Relaxed structures from a DFT study of the gas-phase abstraction IrCl3 + SiH3 → IrCl2 + SiH3Cl

They can include metastable forms and fragments. Learned potentials proposed many of the starting structures.

The products' complex (3 Cl, 3 H, 1 Ir and 1 Si atoms, quartet), relaxed in ωB97X-D3(BJ):
8
pbc="F F F"
Ir 0.061 -0.058 2.123
Cl 0.263 1.832 3.238
Cl -0.484 -2.097 1.441
Cl 1.394 0.58 -0.099
Si -0.092 0.012 -1.462
H 0.042 -1.439 -1.677
H -1.389 0.391 -0.874
H 0.205 0.78 -2.69

The reactants' complex (3 Cl, 3 H, 1 Ir and 1 Si atoms, quartet), relaxed in ωB97X-D3(BJ):
8
pbc="F F F"
Ir -0.687 1.094 0.33
Cl 1.112 2.395 0.354
Cl -2.004 0.01 1.75
Cl -1.515 0.914 -1.819
Si 0.6 -0.844 -0.1
H 1.365 -1.122 1.136
H -0.356 -1.923 -0.413
H 1.485 -0.524 -1.238
